Relaxed structures from a DFT study of amorphous Al2Lu; melt-quenched

They can include metastable forms, forms that only their symmetry keeps from distorting, and reference structures, such as a clean host or a free molecule. Many lattices were held, and may come from another functional. Learned potentials proposed many of the starting structures, and made any amorphous part.

A cell of the glass (94 Al and 47 Lu atoms), relaxed in PBEsol with its volume free:
141
Lattice="14.1787 0 0 0 14.1787 0 0 0 14.1787" pbc="T T T"
Al 12.768 4.674 0.011
Al 9.975 8.892 0.145
Al 4.052 0.622 0.216
Al 0.337 14.036 0.23
Lu 9.587 0.263 0.335
Al 8.363 3.075 0.25
Al 6.733 0.956 0.553
Lu 6.663 10.088 0.745
Al 12.277 1.302 0.776
Al 3.312 6.104 0.752
Al 9.36 11.47 0.824
Al 7.895 7.432 1.049
Al 3.809 9.068 1
Lu 0.781 8.577 1.076
Al 0.752 11.588 1.094
Lu 5.412 3.425 1.52
Lu 12.122 12.474 1.672
Al 4.894 12.353 1.868
Al 7.399 12.962 1.878
Lu 1.088 4.666 2.034
Al 8.186 4.945 2.135
Lu 10.98 3.808 2.23
Al 12.809 6.379 2.159
Al 10.199 6.945 2.243
Al 2.379 13.576 2.199
Al 12.081 8.997 2.341
Al 2.884 2.133 2.503
Al 5.243 0.673 2.83
Lu 5.539 7.372 2.801
Al 2.588 7.369 2.945
Al 10.997 0.859 2.979
Lu 14.147 1.325 3.022
Lu 8.056 1.774 3.161
Lu 2.831 10.616 3.196
Al 3.715 4.811 3.333
Lu 9.075 9.66 3.307
Al 9.55 12.783 3.379
Al 14.11 11.02 3.466
Al 6.002 10.31 3.601
Al 6.423 4.8 4.058
Al 8.209 6.895 4.131
Al 13.364 4.679 4.168
Lu 0.101 8.044 4.307
Al 1.699 3.134 4.669
Al 11.927 10.229 4.684
Lu 6.724 13.081 4.829
Al 1.262 13.167 4.825
Lu 12.388 13.22 4.815
Al 1.655 5.782 4.936
Lu 11.177 6.613 4.905
Al 3.819 13.73 4.985
Lu 4.965 2.54 5.058
Lu 11.808 2.5 5.257
Lu 9.031 4.071 5.281
Al 3.139 8.417 5.297
Al 9.646 0.433 5.372
Al 4.498 6.065 5.458
Al 4.393 10.992 5.607
Al 14.095 1.098 5.969
Lu 6.215 8.411 6.011
Al 10.261 8.964 6.236
Lu 1.001 10.474 6.192
Al 7.496 1.68 6.265
Lu 9.378 11.745 6.397
Al 13.445 5.996 6.495
Al 8.788 6.853 6.694
Al 2.83 4.443 6.887
Al 6.627 4.985 6.853
Al 12.978 8.699 6.881
Lu 2.518 1.448 6.952
Al 0.339 3.601 7.088
Al 12.28 11.433 7.084
Al 11.317 14.048 7.377
Al 11.751 4.271 7.543
Al 6.178 11.296 7.475
Al 0.083 13.1 7.5
Al 9.999 2.309 7.585
Lu 1.472 7.32 7.683
Al 3.758 9.412 7.687
Lu 5.445 0.087 7.815
Al 8.208 9.358 7.813
Lu 2.951 12.257 7.835
Al 4.827 3.194 7.921
Al 8.444 14.061 8.058
Al 9.277 4.842 8.301
Lu 4.434 6.522 8.354
Lu 11.335 6.995 8.561
Al 10.893 9.954 8.643
Lu 13.189 1.735 8.89
Lu 7.519 2.683 9.18
Lu 7.378 6.691 9.273
Lu 14.01 10.441 9.318
Al 13.686 4.966 9.386
Al 2.679 0.377 9.52
Al 5.846 9.244 9.464
Al 10.296 0.91 9.785
Lu 2.26 3.664 9.814
Lu 7.978 11.597 9.752
Lu 11.53 12.426 9.956
Al 4.701 1.873 10.11
Al 14.002 7.549 10.138
Al 9.131 8.879 10.139
Al 4.993 11.788 10.121
Al 0.171 13.492 10.113
Lu 10.833 3.725 10.414
Al 5.426 4.579 10.354
Lu 2.732 9.405 10.383
Al 2.437 6.499 10.491
Al 6.84 0.156 10.596
Al 2.403 12.306 10.887
Al 9.829 6.515 10.963
Al 5.019 7.323 11.176
Al 8.057 4.557 11.505
Al 13.631 3.281 11.571
Al 12.35 5.985 11.61
Lu 11.584 9.126 11.563
Al 9.288 13.392 11.704
Al 4.398 13.981 11.814
Al 8.752 1.885 11.935
Lu 12.262 0.625 12.086
Lu 1.75 1.098 12.098
Al 5.152 9.86 12.307
Lu 7.702 7.989 12.358
Al 0.344 8.846 12.376
Al 8.994 10.683 12.371
Lu 14.15 11.797 12.446
Al 3.973 5.05 12.494
Lu 5.793 2.58 12.58
Lu 0.986 5.629 12.872
Al 2.865 8.012 12.932
Al 11.239 12.045 13.02
Lu 6.669 12.604 13.001
Al 10.875 2.941 13.349
Lu 9.988 5.759 13.746
Lu 3.22 11.768 13.701
Al 6.844 5.279 13.777
Al 12.566 7.421 13.888
Al 5.389 7.455 13.914
Al 0.293 2.616 14.145
Al 2.885 3.215 14.086
Al 12.632 10.085 14.175

A cell of the glass (94 Al and 47 Lu atoms), relaxed in PBEsol with its volume free:
141
Lattice="14.1818 0 0 0 14.1818 0 0 0 14.1818" pbc="T T T"
Lu 10.61 1.321 0.11
Lu 10.362 9.658 0.146
Lu 1.873 9.717 0.437
Al 2.817 1.707 0.546
Al 7.704 5.147 0.631
Al 8.687 12.229 0.648
Al 13.071 8.249 0.786
Lu 1.293 13.207 0.809
Lu 5.673 7.07 0.871
Lu 5.519 3.039 1.036
Al 12.166 3.523 1.325
Al 3.935 11.68 1.317
Al 2.735 6.718 1.39
Al 6.439 13.338 1.511
Al 8.106 1.44 1.729
Al 9.524 3.661 1.833
Lu 0.184 5.292 1.939
Al 12.992 0.852 1.962
Lu 11.065 6.362 2.022
Lu 11.415 12.462 1.958
Al 2.824 4.054 2.054
Al 8.471 7.998 2.144
Al 13.81 10.662 2.066
Lu 6.425 10.365 2.223
Lu 4.046 0.004 2.766
Al 3.811 8.857 2.788
Al 11.528 9.351 2.837
Al 9.238 10.693 2.764
Al 10.636 1.451 3.18
Lu 1.394 1.644 3.305
Lu 0.484 8.098 3.45
Lu 7.234 4.772 3.541
Al 6.207 7.727 3.572
Al 14.076 13.156 3.555
Al 6.285 1.558 3.653
Lu 1.904 10.939 3.752
Lu 8.471 13.54 3.775
Al 12.909 3.323 3.906
Al 4.406 3.329 3.988
Lu 3.837 6.152 4.161
Al 10.304 4.193 4.303
Al 4.574 11.657 4.324
Al 1.463 4.259 4.466
Al 12.875 10.915 4.505
Al 9.401 6.751 4.556
Al 8.462 2.271 4.736
Al 13.254 5.901 4.722
Al 11.495 13.482 4.672
Al 8.079 9.113 4.783
Al 2.431 13.365 5.056
Al 13.332 1.096 5.159
Al 11.862 8.263 5.165
Al 7.035 11.505 5.279
Al 3.763 1.355 5.415
Al 2.659 8.524 5.407
Al 5.709 13.766 5.519
Lu 10.011 11.11 5.571
Al 5.644 4.663 6.038
Al 7.001 6.901 5.955
Lu 5.292 9.302 5.991
Al 1.504 6.236 6.092
Al 0.399 9.642 6.171
Lu 10.784 1.851 6.265
Al 11.214 5.675 6.383
Al 1.337 1.277 6.569
Lu 14.173 12.636 6.554
Lu 8.55 4.61 6.776
Al 2.779 11.047 6.809
Lu 13.723 3.798 6.948
Lu 6.289 2.018 7.017
Lu 3.117 3.654 7.028
Al 4.221 6.707 7.14
Lu 9.689 8.158 7.274
Al 12.163 10.182 7.303
Al 11.281 13.044 7.27
Lu 8.214 13.448 7.319
Lu 13.331 7.271 7.531
Al 7.665 10.276 7.637
Al 5.398 11.757 7.846
Lu 3.485 13.957 7.84
Al 13.099 0.926 7.971
Al 1.911 8.073 8.307
Al 8.811 2.085 8.511
Al 1.596 5.444 8.68
Al 5.46 4.48 8.803
Al 4.104 9.46 8.772
Al 1.319 2.206 9.043
Al 11.595 2.951 9.015
Lu 7 7.151 9
Lu 0.409 10.457 9.058
Al 10.633 0.347 9.276
Lu 10.581 5.762 9.312
Lu 9.918 11.341 9.275
Al 0.888 13.649 9.276
Al 4.422 1.936 9.468
Al 11.648 8.714 9.592
Al 12.631 12.625 9.612
Al 7.93 4.27 9.669
Al 13.414 5.225 9.803
Al 3.006 11.845 9.939
Lu 4.059 6.766 10.075
Al 14.104 7.823 10.282
Al 8.249 13.728 10.288
Al 6.911 1.956 10.526
Al 3.234 3.985 10.493
Lu 6.304 10.461 10.617
Lu 5.234 13.601 10.809
Lu 13.105 1.111 10.968
Lu 9.126 8.688 11.167
Lu 9.722 2.422 11.312
Al 1.528 6.05 11.297
Lu 2.492 9.256 11.335
Al 0.69 3.463 11.352
Lu 2.27 0.893 11.624
Al 8.875 5.706 11.649
Al 11.626 10.668 11.607
Al 12.12 3.909 11.676
Lu 0.54 12.137 11.82
Al 6.302 7.693 11.931
Al 10.595 13.587 11.853
Lu 6.039 4.729 12.082
Al 8.768 11.515 12.154
Al 4.842 2.07 12.383
Lu 11.783 6.974 12.365
Al 13.884 9.291 12.439
Al 3.35 11.847 12.725
Al 3.658 7.164 12.993
Lu 7.567 0.241 13.057
Lu 2.732 4.368 13.391
Al 13.764 4.978 13.359
Al 6.174 11.862 13.376
Al 8.103 2.951 13.594
Al 0.936 7.15 13.638
Al 7.428 9.444 13.63
Al 4.765 9.601 13.639
Al 12.813 13.768 13.554
Al 10.373 4.546 13.653
Al 9.036 7.162 13.819
Lu 0.047 2.186 13.882
Al 12.969 11.219 13.934
Al 4.528 14.043 13.886

A cell of the glass (94 Al and 47 Lu atoms), relaxed in PBEsol with its volume free:
141
Lattice="14.1774 0 0 0 14.1774 0 0 0 14.1774" pbc="T T T"
Lu 0.516 10.931 0.541
Al 2.172 6.417 0.638
Al 10.209 7.15 0.634
Al 3.544 12.386 0.581
Lu 10.075 13.347 0.635
Al 5.831 11.031 0.657
Lu 8.77 9.77 0.821
Lu 6.141 0.244 0.94
Lu 12.643 5.41 0.894
Al 1.328 13.745 0.878
Al 0.118 7.97 1.09
Al 11.607 10.78 1.075
Al 8.943 2.001 1.249
Al 6.166 8.392 1.168
Lu 3.295 9.413 1.334
Al 12.899 13.261 1.308
Al 0.754 2.022 1.603
Al 2.502 3.96 1.57
Al 4.81 2.813 1.85
Al 9.87 4.735 1.796
Lu 11.869 2.089 2.049
Al 7.777 12.319 2.031
Lu 4.811 5.917 2.182
Al 3.332 0.346 2.542
Lu 7.311 3.881 2.836
Lu 11.935 8.415 2.871
Al 2.192 11.886 3.008
Lu 8.434 7.414 3.052
Al 7.083 10.051 3.195
Al 0.797 9.436 3.259
Al 13.077 11.355 3.277
Al 2.688 7.539 3.378
Lu 5.189 12.331 3.429
Al 11.331 13.536 3.416
Al 11.805 4.825 3.616
Lu 8.372 0.463 3.683
Lu 9.851 11.037 3.68
Lu 0.246 14.171 3.738
Al 5.227 8.316 3.767
Al 0.106 3.336 3.897
Al 5.54 1.367 4.024
Al 2.494 4.933 3.956
Lu 0.052 6.4 3.989
Al 2.601 2.168 4.276
Al 9.88 2.924 4.277
Al 4.782 4.041 4.642
Al 9.313 5.369 4.999
Al 6.592 6.204 5.025
Al 11.917 1.26 5.064
Lu 3.151 9.923 5.12
Al 7.559 12.034 5.232
Al 0.784 11.546 5.39
Al 10.322 8.87 5.497
Al 11.68 6.631 5.571
Lu 3.02 13.718 5.666
Al 9.892 13.296 5.8
Lu 13.6 8.909 5.947
Lu 7.254 3.394 6.014
Lu 6.999 9.15 6.032
Lu 12.127 11.708 5.989
Lu 3.691 6.713 6.085
Al 6.507 0.128 6.198
Al 0.339 1.68 6.248
Al 5.116 11.735 6.336
Lu 12.658 3.925 6.353
Al 9.241 1.467 6.473
Al 4.658 2.089 6.577
Lu 2.032 3.923 6.646
Al 0.458 6.378 6.998
Al 9.34 10.86 6.959
Al 0.119 13.511 7.063
Al 9.929 3.833 7.384
Lu 9.361 6.985 7.63
Al 4.52 9.289 7.637
Al 2.791 11.427 7.633
Al 6.253 6.681 7.767
Al 1.896 8.72 7.818
Lu 11.667 0.585 7.946
Al 2.687 1.379 8
Al 11.514 9.368 8.086
Al 6.908 11.279 8.127
Al 12.191 6.31 8.34
Al 6.899 1.959 8.534
Lu 14.021 11.054 8.535
Lu 8.521 13.681 8.521
Al 7.813 4.593 8.67
Lu 4.983 13.625 8.733
Lu 4.955 4.25 8.848
Al 2.466 6.078 8.773
Al 11.075 12.045 8.765
Al 11.919 3.373 9.101
Al 0.064 4.785 9.161
Al 6.54 8.916 9.245
Al 1.877 13.248 9.169
Lu 0.133 1.608 9.325
Al 2.346 3.425 9.578
Lu 9.068 10.11 9.944
Lu 0.035 7.863 10.084
Al 10.064 4.846 10.237
Al 2.122 10.336 10.174
Al 4.717 10.882 10.158
Al 10.908 7.736 10.275
Lu 3.913 8.046 10.395
Al 9.161 1.963 10.469
Lu 7.829 6.753 10.583
Al 7.017 12.266 10.641
Al 13.235 13.189 10.579
Al 3.277 0.924 10.669
Al 11.873 10.426 10.692
Al 11.84 1.34 10.827
Al 7.106 3.91 11.2
Lu 6.285 1.01 11.272
Lu 10.068 13.286 11.33
Al 5.251 5.817 11.527
Al 4.328 3.229 11.599
Lu 2.284 5.452 11.686
Al 0.075 10.579 11.7
Al 1.394 2.44 11.796
Lu 12.804 3.959 11.825
Lu 1.82 12.967 12.133
Lu 6.475 9.413 12.31
Al 4.958 12.774 12.39
Al 11.06 6.2 12.488
Al 9.28 8.249 12.547
Al 3.544 10.397 12.625
Al 14.026 6.445 12.82
Al 1.576 8.469 12.782
Al 10.137 10.854 12.794
Al 12.477 12.166 13.013
Al 8.408 0.869 13.079
Lu 9.382 3.92 13.108
Lu 13.606 0.833 13.216
Lu 12.301 8.778 13.161
Al 10.901 1.555 13.295
Al 7.708 12.255 13.281
Al 4.336 7.38 13.452
Lu 3.299 1.504 13.816
Al 6.567 2.933 13.841
Al 0.721 3.857 13.849
Al 4.346 4.608 13.841
Lu 7.286 6.104 13.957
